Relaxed structures: Fm-3m Ir(111) on P-3m1 MgCl2(0001)

7 cells of Ir(111) on 4 of MgCl2(0001), with [3-1-2] along [11-20]; the film is strained by +0.8% and +0.8% in the plane and −0.3% along its normal. The learned potential PET-MAD placed the film on the substrate, for up to three pairs of terminations. DFT then relaxed up to 6 Å on each side of the interface, with the rest of the substrate held and the rest of the film rigid, and the same atoms of each slab alone.

The interface (Cl32Ir42Mg16), relaxed in r2SCAN+rVV10:
90
Lattice="7.2295 0 0 -3.6148 6.261 0 0 0 48" pbc="T T F"
Cl 1.804 1.04 6.767
Cl 5.419 1.04 6.767
Cl -0.004 4.17 6.767
Cl 3.611 4.17 6.767
Mg 1.801 3.126 8.145
Mg 5.416 3.126 8.145
Mg -0.007 6.256 8.145
Mg 3.608 6.256 8.145
Cl -0.005 2.082 9.509
Cl 3.61 2.082 9.509
Cl -1.812 5.213 9.509
Cl 1.802 5.213 9.509
Cl 1.807 1.044 12.603
Cl 5.422 1.044 12.603
Cl 0 4.174 12.603
Cl 3.615 4.174 12.603
Mg 0 0 13.969
Mg 3.615 0 13.969
Mg -1.807 3.13 13.969
Mg 1.807 3.13 13.969
Cl 0 2.087 15.335
Cl 3.615 2.087 15.335
Cl -1.807 5.218 15.335
Cl 1.807 5.218 15.335
Cl 1.807 1.044 18.447
Cl 5.422 1.044 18.447
Cl 0 4.174 18.447
Cl 3.615 4.174 18.447
Mg 0 0 19.813
Mg 3.615 0 19.813
Mg -1.807 3.13 19.813
Mg 1.807 3.13 19.813
Cl 0 2.087 21.18
Cl 3.615 2.087 21.18
Cl -1.807 5.218 21.18
Cl 1.807 5.218 21.18
Cl 1.799 1.046 24.232
Cl 5.418 1.043 24.226
Cl -0.004 4.173 24.228
Cl 3.607 4.171 24.227
Mg 7.222 0 25.598
Mg 1.802 3.131 25.602
Mg 5.415 3.13 25.593
Mg -0.005 6.26 25.595
Cl -0.01 2.092 26.973
Cl 3.614 2.081 26.967
Cl -1.817 5.214 26.962
Cl 1.803 5.22 26.965
Ir 1.721 0.64 30.347
Ir 4.302 1.531 30.339
Ir -0.345 2.43 30.334
Ir 2.236 3.323 30.347
Ir -2.415 4.217 30.343
Ir 0.17 5.111 30.346
Ir 2.754 6.004 30.343
Ir 4.813 0.046 32.497
Ir 0.166 0.936 32.495
Ir 2.748 1.831 32.499
Ir 5.333 2.726 32.491
Ir 0.683 3.619 32.497
Ir 3.267 4.515 32.499
Ir -1.381 5.41 32.5
Ir 3.269 0.343 34.689
Ir 5.851 1.238 34.688
Ir 1.202 2.131 34.688
Ir 3.786 3.025 34.687
Ir -0.862 3.92 34.688
Ir 1.719 4.815 34.686
Ir -2.927 5.709 34.688
Ir 1.716 0.637 36.91
Ir 4.298 1.531 36.91
Ir -0.349 2.426 36.91
Ir 2.233 3.32 36.91
Ir -2.415 4.214 36.91
Ir 0.167 5.109 36.91
Ir 2.749 6.003 36.91
Ir 4.817 0.042 39.103
Ir 0.169 0.936 39.103
Ir 2.751 1.83 39.103
Ir 5.333 2.725 39.103
Ir 0.685 3.619 39.103
Ir 3.267 4.514 39.103
Ir -1.38 5.408 39.103
Ir 3.268 0.338 41.253
Ir 5.85 1.232 41.253
Ir 1.202 2.127 41.253
Ir 3.784 3.021 41.253
Ir -0.863 3.916 41.253
Ir 1.719 4.81 41.253
Ir -2.929 5.705 41.253

The strained slab of Fm-3m Ir(111) alone (Ir42), relaxed in r2SCAN+rVV10:
42
Lattice="7.2295 0 0 -3.6148 6.261 0 0 0 24" pbc="T T F"
Ir 1.718 0.641 6.549
Ir 4.3 1.536 6.549
Ir -0.347 2.43 6.549
Ir 2.235 3.325 6.549
Ir -2.413 4.219 6.549
Ir 0.169 5.114 6.549
Ir 2.751 6.008 6.549
Ir 4.814 0.046 8.702
Ir 0.167 0.941 8.702
Ir 2.749 1.835 8.702
Ir 5.33 2.729 8.702
Ir 0.683 3.624 8.702
Ir 3.265 4.518 8.702
Ir -1.383 5.413 8.702
Ir 3.268 0.348 10.897
Ir 5.85 1.242 10.897
Ir 1.203 2.137 10.897
Ir 3.785 3.031 10.897
Ir -0.863 3.926 10.897
Ir 1.719 4.82 10.897
Ir -2.929 5.715 10.897
Ir 1.714 0.642 13.116
Ir 4.296 1.536 13.116
Ir -0.351 2.431 13.116
Ir 2.231 3.325 13.116
Ir -2.417 4.219 13.116
Ir 0.165 5.114 13.116
Ir 2.747 6.008 13.116
Ir 4.814 0.047 15.309
Ir 0.167 0.941 15.309
Ir 2.749 1.835 15.309
Ir 5.331 2.73 15.309
Ir 0.683 3.624 15.309
Ir 3.265 4.519 15.309
Ir -1.382 5.413 15.309
Ir 3.266 0.343 17.459
Ir 5.848 1.238 17.459
Ir 1.2 2.132 17.459
Ir 3.782 3.026 17.459
Ir -0.866 3.921 17.459
Ir 1.716 4.815 17.459
Ir -2.931 5.71 17.459
